Relaxed structures from a DFT study of the aqueous cleavage of the Si-H bond of Si(OH)F2-H by OH⁻; 3 further explicit waters

They can include metastable forms and fragments. Learned potentials proposed many of the starting structures.

The reactants' complex (2 F, 9 H, 5 O and 1 Si atoms, charge -1, singlet), relaxed in B3LYP-D4 in a continuum of water:
17
pbc="F F F"
O -0.452 0.7 0.406
Si -1.107 1.722 1.396
F -0.084 2.204 2.567
F -2.316 1.063 2.265
H -1.66 2.958 0.826
O 1.156 -1.838 -1.666
O -0.897 -1.94 0.268
O 2.147 0.319 -0.137
O -0.618 0.452 -2.312
H 1.661 -1.139 -1.193
H -0.766 -0.96 0.397
H 2.595 0.046 0.677
H -0.627 -2.344 1.106
H 1.206 0.505 0.134
H 0.438 -2.045 -1.027
H -0.628 0.635 -1.34
H -0.046 -0.337 -2.367

The products' complex (2 F, 9 H, 5 O and 1 Si atoms, charge -1, singlet), relaxed in B3LYP-D4 in a continuum of water:
17
pbc="F F F"
O 0.742 1.241 -1.079
Si 0.165 1.43 0.482
F -1.162 2.38 -0.065
F 1.488 0.468 1.043
H -1.286 -0.607 -2.291
O -0.889 0.273 1.115
O 0.661 2.716 1.434
O 2.013 -2.105 0.17
O -0.793 -2.339 0.22
H 0.199 1.691 -1.741
H -1.819 0.524 1.015
H 1.461 2.527 1.944
H -1.816 -0.97 -2.699
H 1.061 -2.345 0.127
H 1.973 -1.173 0.462
H -1.149 -2.304 -0.68
H -0.848 -1.407 0.542

An intermediate (2 F, 9 H, 5 O and 1 Si atoms, charge -1, singlet), relaxed in B3LYP-D4 in a continuum of water:
17
pbc="F F F"
O 0.609 1.401 1.616
Si 0.476 -0.134 2.046
F -1.081 -0.569 2.021
F 0.871 -0.228 3.595
H -0.398 0.154 -2.067
O 1.349 -1.225 1.267
O 1.337 -1.365 -1.314
O 0.172 2.155 -0.819
O -2.392 -0.662 -0.724
H 0.428 1.705 0.661
H 1.342 -1.29 0.251
H 0.602 -0.736 -1.652
H 1.063 -2.247 -1.61
H -0.079 1.323 -1.362
H -0.611 2.726 -0.867
H -2.091 -0.668 0.198
H -1.598 -0.34 -1.24
